Relaxed structures from a DFT study of the Si vacancy at the C core of the Frank partial of vacancy type in SiC (P63mc)

They can include metastable forms and reference structures, such as a clean host or a free molecule. Learned potentials proposed many of the starting structures, and made any amorphous part.

The defect in the dipole's cell (C360Si359, charge +2), relaxed in r2SCAN:
719
Lattice="15.9459 -19.0004 0.0069 16.0182 19.0004 0.1043 0 0 12.3107" pbc="T T T"
C 15.936 -9.069 0.032
Si 19.479 -8.44 0.049
Si 10.646 -5.58 0.025
C 21.259 -9.01 0.051
C 19.479 -6.551 0.071
C 14.186 -6.471 0.052
Si 15.975 -5.92 0.069
Si 21.234 -5.869 0.074
C 16.007 -4.045 0.105
C 21.244 -4.002 0.094
C 10.66 -3.702 0.083
Si 17.777 -3.432 0.11
Si 12.463 -3.247 0.109
C 17.836 -1.557 0.149
C 9.368 2.639 0.12
Si 10.853 3.826 0.14
Si 21.254 3.985 0.144
Si 16.046 4.071 0.147
Si 7.157 5.707 0.064
C 10.741 5.652 0.105
C 21.282 5.846 0.105
C 16.024 5.942 0.119
Si 12.5 6.412 0.111
Si 17.784 6.575 0.112
C 7.146 7.622 0.061
C 12.487 8.278 0.092
C 17.777 8.466 0.089
Si 10.674 8.691 0.082
Si 16.004 9.089 0.089
C 10.668 10.569 0.063
C 12.443 -1.356 0.185
Si 16.095 -0.918 0.158
Si 21.345 -0.916 0.15
C 16.091 0.946 0.188
C 10.626 1.289 0.215
Si 14.359 1.582 0.195
Si 19.531 1.552 0.219
C 14.301 3.437 0.154
C 19.495 3.421 0.152
Si 10.656 -0.577 0.279
C 21.266 0.914 0.302
Si 6.381 0.275 1.271
C 25.258 0.457 1.347
C 7.973 -3.368 1.435
C 2.633 -2.905 1.449
Si 4.457 -2.332 1.429
C 4.544 -0.37 1.365
Si 0.799 0.325 1.43
C 16.802 -16.754 1.471
C 18.635 -14.206 1.519
C 13.242 -14.037 1.502
Si 15.039 -13.487 1.514
Si 20.423 -13.529 1.542
C 15.048 -11.568 1.543
C 9.737 -11.102 1.52
Si 13.291 -10.82 1.537
C 7.945 -8.397 1.505
Si 11.515 -8.148 1.541
C 6.154 -5.699 1.484
Si 7.958 -5.272 1.473
Si 24.219 -1.104 1.539
C 30.904 -0.304 1.54
Si 27.188 0.531 1.48
C 6.436 2.246 1.465
Si 2.682 2.877 1.47
C 20.412 -11.603 1.57
Si 18.615 -11 1.561
C 18.602 -9.1 1.581
C 13.267 -8.924 1.555
C 23.929 -8.755 1.597
Si 16.832 -8.454 1.576
Si 22.123 -8.312 1.594
C 16.838 -6.562 1.602
C 22.116 -6.444 1.61
C 11.51 -6.258 1.559
Si 18.607 -5.937 1.612
Si 13.324 -5.804 1.581
Si 23.863 -5.712 1.6
C 18.632 -4.062 1.64
C 13.355 -3.933 1.617
C 23.838 -3.893 1.598
Si 15.149 -3.395 1.64
Si 20.385 -3.406 1.641
Si 9.779 -3.035 1.625
Si 25.491 -2.975 1.592
C 29.112 -2.929 1.567
C 27.372 2.519 1.563
Si 29.194 3.027 1.577
Si 8.208 3.16 1.572
Si 23.883 3.795 1.576
C 8.103 5.122 1.573
C 23.94 5.642 1.589
Si 25.761 5.999 1.602
Si 9.811 6.103 1.633
Si 20.423 6.502 1.642
C 9.811 7.983 1.622
Si 7.996 8.367 1.596
C 15.136 8.437 1.632
C 20.423 8.385 1.622
Si 23.998 8.711 1.61
Si 13.344 8.96 1.629
Si 18.662 9.073 1.624
C 13.325 10.854 1.607
C 18.643 10.971 1.606
Si 11.515 11.307 1.6
Si 22.198 11.391 1.605
Si 16.861 11.635 1.604
C 11.497 13.22 1.589
C 16.842 13.558 1.584
Si 13.218 14.094 1.581
Si 18.636 14.164 1.58
Si 14.974 16.757 1.557
C 15.194 -1.525 1.675
C 20.469 -1.544 1.681
Si 13.456 -0.869 1.698
Si 18.709 -0.934 1.689
C 18.676 0.93 1.746
C 13.457 0.967 1.71
Si 16.941 1.571 1.721
C 11.72 3.398 1.721
C 16.898 3.446 1.69
C 22.097 3.355 1.688
Si 13.45 4.027 1.701
Si 18.648 4.057 1.687
C 13.397 5.87 1.66
C 18.649 5.932 1.656
Si 15.149 6.556 1.656
Si 11.711 1.597 1.753
C 9.753 -1.157 1.874
Si 22.163 1.51 1.88
C 8.621 -0.329 2.409
C 7.237 -0.681 2.697
Si 24.48 1.272 2.833
Si 7.117 -2.629 2.936
Si 3.572 0.304 2.933
C 14.052 -16.691 3.006
Si 15.883 -16.097 3.015
C 15.926 -14.173 3.048
Si 12.39 -13.298 3.045
Si 8.849 -7.868 3.045
C 8.83 -5.967 3.026
Si 5.289 -4.994 3.016
C 5.306 -3.057 2.984
C 1.734 -0.328 2.958
C 28.065 -0.268 3.042
C 3.619 2.23 2.995
Si 5.439 2.905 3.017
Si 17.723 -13.557 3.062
C 17.725 -11.639 3.093
C 12.391 -11.382 3.072
Si 15.948 -10.966 3.087
Si 21.281 -10.902 3.114
Si 10.643 -10.574 3.062
C 15.936 -9.068 3.108
C 21.26 -9.012 3.128
C 10.604 -8.679 3.073
Si 14.177 -8.355 3.097
Si 19.478 -8.441 3.125
Si 24.8 -8.041 3.138
C 19.478 -6.551 3.148
C 14.183 -6.467 3.119
C 24.798 -6.171 3.138
Si 15.973 -5.92 3.14
Si 10.653 -5.58 3.099
Si 26.519 -5.264 3.134
C 10.69 -3.7 3.15
Si 22.983 -3.318 3.136
C 26.489 -3.333 3.129
Si 28.157 -2.33 3.101
C 23.143 -1.421 3.11
Si 29.965 0.358 3.075
C 24.704 3.089 3.094
Si 26.549 3.322 3.112
C 5.414 4.851 3.067
C 26.609 5.245 3.137
Si 7.16 5.698 3.108
Si 23.081 6.321 3.14
C 7.149 7.617 3.12
C 23.082 8.196 3.148
C 10.667 10.568 3.14
C 21.302 10.834 3.147
C 15.979 10.987 3.147
Si 14.179 11.561 3.142
Si 19.533 11.569 3.144
C 14.149 13.5 3.123
C 19.513 13.486 3.125
Si 15.928 14.189 3.12
C 15.906 16.119 3.099
Si 17.727 16.745 3.09
Si 21.233 -5.868 3.151
C 16.005 -4.045 3.172
C 21.243 -4.002 3.171
Si 17.776 -3.433 3.182
Si 12.53 -3.325 3.18
C 17.833 -1.558 3.216
Si 16.089 -0.925 3.22
Si 21.344 -0.916 3.226
C 16.077 0.938 3.247
C 9.016 2.877 3.215
C 14.306 3.425 3.238
C 19.495 3.42 3.23
Si 10.764 3.794 3.238
Si 21.254 3.984 3.222
Si 16.046 4.065 3.228
C 10.706 5.633 3.194
C 21.282 5.845 3.183
C 16.022 5.937 3.199
Si 12.48 6.399 3.193
Si 17.783 6.573 3.192
C 12.479 8.27 3.171
C 17.776 8.464 3.168
Si 10.67 8.691 3.16
Si 21.325 8.943 3.158
Si 16.002 9.086 3.168
C 12.646 -1.495 3.253
Si 10.961 -0.848 3.345
C 11.006 0.933 3.339
Si 14.34 1.57 3.255
Si 19.529 1.55 3.294
C 21.265 0.914 3.379
Si 9.217 1.073 3.492
Si 6.284 0.227 4.342
C 25.258 0.457 4.425
C 16.799 -16.755 4.547
C 7.99 -3.351 4.499
C 2.619 -2.911 4.53
Si 4.437 -2.335 4.512
C 4.477 -0.374 4.451
Si 0.792 0.324 4.508
Si 2.678 2.878 4.546
C 18.637 -14.205 4.595
C 13.243 -14.037 4.579
Si 15.041 -13.487 4.592
Si 20.425 -13.525 4.618
C 15.05 -11.568 4.621
C 20.415 -11.599 4.646
C 9.737 -11.102 4.598
Si 18.616 -10.999 4.637
Si 13.293 -10.82 4.614
C 13.269 -8.923 4.632
C 7.946 -8.397 4.583
Si 11.516 -8.149 4.618
C 11.513 -6.261 4.637
C 6.16 -5.693 4.56
Si 7.966 -5.26 4.551
C 29.11 -2.93 4.645
Si 24.217 -1.104 4.617
C 30.901 -0.305 4.617
Si 27.188 0.531 4.558
C 6.361 2.266 4.554
C 27.373 2.519 4.641
Si 14.971 16.755 4.635
C 18.601 -9.099 4.658
C 23.925 -8.755 4.673
Si 16.83 -8.453 4.653
Si 22.119 -8.311 4.672
C 16.835 -6.561 4.678
C 22.114 -6.442 4.687
Si 18.604 -5.936 4.689
Si 13.333 -5.826 4.668
Si 23.862 -5.713 4.678
C 18.63 -4.061 4.715
C 13.38 -3.972 4.712
C 23.837 -3.893 4.676
Si 15.168 -3.411 4.723
Si 20.384 -3.406 4.717
Si 9.808 -3.029 4.698
Si 25.49 -2.975 4.67
Si 29.195 3.026 4.654
Si 8.042 3.319 4.709
Si 23.883 3.794 4.654
C 8.046 5.214 4.689
C 23.94 5.641 4.667
C 13.383 5.853 4.736
C 18.648 5.929 4.734
Si 25.761 5.999 4.68
Si 9.791 6.116 4.721
Si 15.14 6.546 4.732
Si 20.423 6.501 4.721
C 9.807 7.99 4.703
Si 7.99 8.367 4.673
C 15.131 8.43 4.71
C 20.422 8.384 4.701
Si 23.999 8.711 4.688
Si 13.339 8.955 4.706
Si 18.661 9.072 4.704
C 13.324 10.85 4.685
C 18.642 10.97 4.688
Si 11.513 11.306 4.677
Si 22.201 11.395 4.684
Si 16.859 11.632 4.683
C 11.496 13.219 4.666
C 16.838 13.554 4.664
Si 13.217 14.093 4.659
Si 18.63 14.161 4.659
C 15.248 -1.546 4.766
C 20.468 -1.545 4.756
Si 13.529 -0.905 4.795
Si 18.707 -0.937 4.763
C 13.54 0.935 4.816
C 18.672 0.927 4.817
Si 16.936 1.565 4.793
C 11.688 3.332 4.777
C 16.9 3.44 4.767
C 22.097 3.354 4.765
Si 13.424 4.006 4.768
Si 18.648 4.054 4.764
C 9.943 -1.19 4.905
Si 11.811 1.521 4.866
Si 22.161 1.509 4.958
C 8.761 -0.126 5.136
C 7.326 -0.595 5.645
Si 24.479 1.271 5.912
Si 7.173 -2.545 5.986
C 1.718 -0.328 6.042
Si 3.547 0.302 6.014
C 14.053 -16.691 6.085
Si 15.885 -16.097 6.095
C 15.928 -14.173 6.126
Si 17.727 -13.558 6.141
Si 12.39 -13.297 6.123
C 12.392 -11.381 6.149
Si 10.644 -10.573 6.14
Si 8.85 -7.864 6.122
C 8.831 -5.962 6.104
Si 5.308 -4.968 6.091
C 5.342 -3.014 6.054
C 28.065 -0.269 6.12
C 3.597 2.231 6.081
Si 5.406 2.907 6.106
C 17.728 -11.64 6.171
Si 15.95 -10.968 6.165
Si 21.272 -10.889 6.197
C 15.938 -9.07 6.187
C 21.253 -9.002 6.206
C 10.604 -8.678 6.151
Si 14.18 -8.362 6.18
Si 19.474 -8.436 6.204
Si 24.799 -8.043 6.216
C 14.188 -6.48 6.206
C 19.474 -6.547 6.226
C 24.797 -6.172 6.216
Si 15.976 -5.925 6.223
Si 21.231 -5.868 6.229
Si 10.657 -5.58 6.179
Si 26.519 -5.264 6.212
C 21.241 -4.001 6.249
C 10.699 -3.71 6.232
Si 22.982 -3.318 6.214
C 26.489 -3.334 6.206
Si 28.157 -2.33 6.18
C 23.14 -1.421 6.188
Si 29.966 0.357 6.155
C 24.704 3.089 6.171
Si 26.55 3.322 6.19
C 5.4 4.86 6.154
C 26.61 5.246 6.214
Si 7.128 5.749 6.215
Si 23.081 6.321 6.217
C 7.136 7.649 6.215
C 23.082 8.197 6.225
C 12.476 8.265 6.248
C 17.774 8.462 6.246
Si 10.669 8.694 6.238
Si 21.326 8.945 6.235
Si 16 9.083 6.245
C 10.666 10.57 6.218
C 21.305 10.837 6.225
C 15.977 10.985 6.225
Si 14.178 11.56 6.22
Si 19.539 11.577 6.221
C 14.147 13.499 6.201
C 19.526 13.5 6.201
Si 15.926 14.188 6.198
C 15.902 16.117 6.178
Si 17.72 16.744 6.17
C 16.014 -4.052 6.259
Si 17.782 -3.436 6.264
Si 12.54 -3.335 6.261
C 17.851 -1.563 6.302
C 12.68 -1.506 6.342
Si 16.115 -0.931 6.311
Si 21.34 -0.917 6.304
C 16.107 0.933 6.338
Si 14.38 1.56 6.347
C 8.994 2.866 6.262
C 14.3 3.417 6.307
C 19.495 3.418 6.306
Si 10.744 3.765 6.299
Si 21.254 3.983 6.299
Si 16.043 4.062 6.301
C 10.701 5.616 6.264
C 21.283 5.844 6.261
C 16.02 5.934 6.274
Si 12.473 6.392 6.268
Si 17.781 6.571 6.268
Si 10.98 -0.871 6.407
C 11.027 0.918 6.434
Si 19.524 1.548 6.371
C 21.261 0.913 6.456
Si 9.217 1.037 6.549
Si 6.324 0.247 7.396
C 4.493 -0.363 7.512
C 25.258 0.456 7.503
C 16.799 -16.755 7.632
C 6.164 -5.685 7.636
Si 7.967 -5.244 7.622
C 7.993 -3.329 7.568
C 2.629 -2.905 7.605
Si 4.451 -2.319 7.581
Si 0.795 0.324 7.592
Si 27.188 0.531 7.636
C 6.363 2.279 7.633
Si 2.677 2.877 7.633
C 18.635 -14.206 7.68
C 13.243 -14.037 7.657
Si 15.041 -13.487 7.67
Si 20.422 -13.524 7.705
C 15.051 -11.568 7.699
C 20.414 -11.598 7.73
C 9.737 -11.101 7.675
Si 18.616 -10.999 7.718
Si 13.293 -10.82 7.694
C 18.6 -9.099 7.737
C 13.27 -8.924 7.713
Si 16.83 -8.454 7.734
C 7.947 -8.395 7.66
Si 11.516 -8.15 7.697
C 11.515 -6.263 7.718
Si 25.49 -2.975 7.748
C 29.11 -2.93 7.724
Si 24.217 -1.104 7.695
C 30.902 -0.305 7.7
C 27.373 2.519 7.719
Si 29.195 3.026 7.733
Si 23.882 3.794 7.731
C 23.94 5.641 7.744
C 11.496 13.22 7.744
C 16.842 13.557 7.74
Si 13.217 14.093 7.737
Si 18.636 14.167 7.735
Si 14.972 16.756 7.714
C 23.925 -8.753 7.757
Si 22.119 -8.31 7.751
C 16.835 -6.561 7.762
C 22.113 -6.442 7.765
Si 18.604 -5.936 7.771
Si 13.334 -5.827 7.751
Si 23.861 -5.713 7.755
C 18.629 -4.062 7.8
C 13.382 -3.974 7.798
C 23.836 -3.893 7.753
Si 15.17 -3.412 7.807
Si 20.384 -3.406 7.799
Si 9.807 -3.019 7.772
C 20.469 -1.545 7.84
Si 8.048 3.32 7.772
C 11.693 3.332 7.841
C 16.902 3.44 7.842
C 22.096 3.354 7.842
Si 13.428 4.007 7.838
Si 18.649 4.054 7.84
C 8.046 5.216 7.766
C 13.385 5.853 7.809
C 18.649 5.929 7.81
Si 25.761 5.999 7.758
Si 9.792 6.116 7.791
Si 15.141 6.547 7.808
Si 20.423 6.502 7.797
C 9.807 7.991 7.777
Si 7.99 8.37 7.761
C 15.131 8.431 7.787
C 20.423 8.385 7.777
Si 23.999 8.713 7.765
Si 13.339 8.955 7.782
Si 18.662 9.074 7.78
C 13.324 10.851 7.761
C 18.644 10.974 7.763
Si 11.513 11.307 7.756
Si 22.203 11.401 7.76
Si 16.861 11.635 7.759
C 15.259 -1.547 7.853
Si 13.542 -0.905 7.875
Si 18.709 -0.938 7.851
C 13.556 0.936 7.9
C 18.677 0.926 7.904
Si 11.828 1.521 7.94
Si 16.944 1.565 7.882
C 9.929 -1.179 7.971
Si 22.16 1.508 8.034
C 8.756 -0.088 8.212
C 7.287 -0.57 8.746
Si 24.479 1.271 8.989
C 5.344 -3.015 9.128
Si 7.167 -2.534 9.055
C 1.741 -0.326 9.124
Si 3.585 0.304 9.091
C 14.052 -16.691 9.164
Si 15.884 -16.097 9.175
C 15.926 -14.173 9.205
Si 17.724 -13.557 9.221
Si 12.39 -13.298 9.201
C 12.391 -11.382 9.227
Si 15.948 -10.967 9.244
Si 10.643 -10.573 9.218
C 10.603 -8.677 9.23
Si 8.849 -7.862 9.198
C 8.83 -5.957 9.179
Si 5.308 -4.965 9.166
C 28.066 -0.268 9.199
Si 29.966 0.358 9.234
C 3.617 2.231 9.168
Si 5.434 2.909 9.19
C 24.703 3.089 9.249
C 5.41 4.855 9.241
Si 17.732 16.747 9.247
C 17.726 -11.639 9.25
Si 21.278 -10.899 9.28
C 15.936 -9.068 9.266
C 21.259 -9.01 9.285
Si 14.178 -8.357 9.262
Si 19.477 -8.44 9.282
Si 24.8 -8.041 9.296
C 19.477 -6.55 9.305
C 14.183 -6.47 9.294
C 24.798 -6.171 9.293
Si 15.973 -5.921 9.307
Si 21.232 -5.868 9.308
Si 10.656 -5.579 9.256
Si 26.519 -5.263 9.29
C 16.006 -4.047 9.348
C 21.243 -4.002 9.328
C 10.696 -3.701 9.31
Si 17.777 -3.434 9.348
Si 12.537 -3.325 9.339
Si 22.983 -3.318 9.292
C 26.489 -3.333 9.284
Si 28.157 -2.33 9.257
C 23.142 -1.422 9.267
C 9.028 2.874 9.309
Si 26.549 3.322 9.267
C 26.609 5.245 9.292
C 10.708 5.632 9.333
Si 7.151 5.711 9.314
C 21.282 5.845 9.338
C 16.024 5.939 9.349
Si 23.081 6.322 9.294
Si 12.482 6.4 9.343
Si 17.784 6.574 9.344
C 7.146 7.625 9.308
C 23.082 8.197 9.302
C 12.48 8.27 9.325
C 17.777 8.466 9.322
Si 10.67 8.693 9.315
Si 21.326 8.946 9.311
Si 16.002 9.087 9.32
C 10.667 10.569 9.296
C 21.305 10.839 9.3
C 15.979 10.988 9.301
Si 14.179 11.562 9.296
Si 19.539 11.579 9.298
C 14.15 13.501 9.278
C 19.528 13.502 9.277
Si 15.93 14.19 9.275
C 15.909 16.12 9.256
C 17.839 -1.56 9.39
C 12.667 -1.497 9.416
Si 16.098 -0.927 9.403
Si 21.344 -0.916 9.384
C 16.097 0.937 9.428
Si 14.368 1.571 9.435
C 14.312 3.426 9.376
C 19.495 3.42 9.385
Si 10.769 3.791 9.359
Si 21.254 3.984 9.377
Si 16.05 4.067 9.374
Si 10.979 -0.854 9.454
C 11.043 0.928 9.512
C 21.265 0.913 9.535
Si 19.53 1.55 9.453
Si 9.25 1.062 9.596
Si 6.379 0.278 10.474
C 7.989 -3.336 10.649
C 4.545 -0.367 10.605
C 25.258 0.456 10.58
C 16.802 -16.754 10.708
C 13.242 -14.037 10.735
Si 15.039 -13.487 10.748
C 7.946 -8.395 10.735
C 6.161 -5.687 10.713
Si 7.963 -5.252 10.7
C 2.639 -2.902 10.684
Si 4.466 -2.322 10.66
Si 0.803 0.325 10.668
Si 27.188 0.531 10.714
C 6.419 2.266 10.724
Si 2.682 2.876 10.71
C 18.635 -14.207 10.757
Si 20.423 -13.529 10.785
C 15.048 -11.568 10.777
C 20.412 -11.603 10.809
C 9.737 -11.101 10.753
Si 18.615 -11 10.796
Si 13.291 -10.82 10.771
C 18.602 -9.1 10.815
C 13.267 -8.924 10.791
C 23.928 -8.755 10.834
Si 16.832 -8.454 10.811
Si 22.122 -8.312 10.829
Si 11.515 -8.147 10.775
C 16.838 -6.562 10.839
C 22.116 -6.443 10.843
C 11.51 -6.257 10.797
Si 18.606 -5.937 10.848
Si 13.324 -5.806 10.838
Si 23.863 -5.712 10.833
C 23.838 -3.892 10.831
Si 25.491 -2.975 10.826
C 29.112 -2.929 10.801
Si 24.218 -1.104 10.773
C 30.907 -0.304 10.776
C 27.372 2.519 10.796
Si 29.194 3.027 10.81
Si 23.882 3.795 10.809
C 23.94 5.642 10.821
Si 25.761 5.999 10.835
Si 7.995 8.368 10.84
Si 23.998 8.712 10.842
C 13.325 10.854 10.838
C 18.645 10.975 10.84
Si 11.515 11.307 10.833
Si 22.202 11.398 10.837
Si 16.862 11.636 10.836
C 11.497 13.22 10.822
C 16.845 13.56 10.817
Si 13.218 14.094 10.814
Si 18.64 14.169 10.812
Si 14.975 16.757 10.791
C 18.632 -4.062 10.877
C 13.355 -3.937 10.896
Si 15.15 -3.398 10.892
Si 20.385 -3.406 10.876
Si 9.8 -3.051 10.855
C 15.205 -1.529 10.947
C 20.47 -1.544 10.917
Si 18.71 -0.935 10.928
Si 8.181 3.213 10.89
C 11.73 3.392 10.893
C 16.899 3.446 10.922
C 22.096 3.355 10.921
Si 13.455 4.029 10.904
Si 18.649 4.057 10.919
C 8.094 5.149 10.876
C 13.4 5.871 10.884
C 18.649 5.932 10.888
Si 9.813 6.11 10.875
Si 20.424 6.503 10.874
Si 15.15 6.557 10.884
C 9.81 7.987 10.857
C 15.137 8.438 10.864
C 20.423 8.385 10.854
Si 13.344 8.96 10.859
Si 18.663 9.075 10.857
C 9.828 -1.174 10.988
Si 13.47 -0.87 10.97
C 18.678 0.93 10.983
C 13.507 0.966 10.994
Si 11.776 1.593 11.019
Si 16.944 1.571 10.962
C 8.688 -0.254 11.126
Si 22.163 1.509 11.113
C 7.452 -0.561 11.877
Si 24.479 1.271 12.066
C 14.052 -16.691 12.24
Si 5.312 -4.971 12.246
C 5.357 -3.01 12.21
Si 7.196 -2.573 12.171
C 1.747 -0.326 12.198
Si 3.593 0.303 12.167
C 3.625 2.229 12.239
Si 15.884 -16.097 12.25
C 15.925 -14.173 12.282
Si 17.723 -13.557 12.297
Si 12.389 -13.298 12.278
C 17.724 -11.639 12.327
C 12.39 -11.383 12.305
Si 15.947 -10.967 12.321
Si 10.642 -10.573 12.295
C 10.602 -8.678 12.307
Si 14.178 -8.357 12.335
Si 8.846 -7.868 12.276
C 8.823 -5.965 12.257
Si 28.158 -2.33 12.334
C 23.143 -1.421 12.344
C 28.066 -0.268 12.275
Si 29.967 0.358 12.309
Si 5.447 2.899 12.258
C 24.703 3.089 12.327
Si 26.549 3.322 12.345
C 5.414 4.848 12.313
C 15.91 16.121 12.332
Si 17.733 16.747 12.323
Si 21.28 -10.9 12.353
Si 24.802 -8.041 12.372
C 24.799 -6.171 12.371
Si 26.52 -5.263 12.367
Si 22.984 -3.318 12.369
C 26.49 -3.333 12.361
C 26.609 5.245 12.37
Si 23.081 6.322 12.372
C 23.082 8.197 12.38
Si 21.326 8.944 12.389
C 21.304 10.836 12.377
C 15.98 10.989 12.379
Si 14.18 11.562 12.374
Si 19.539 11.577 12.376
C 14.15 13.501 12.356
C 19.529 13.503 12.356
Si 15.93 14.191 12.352
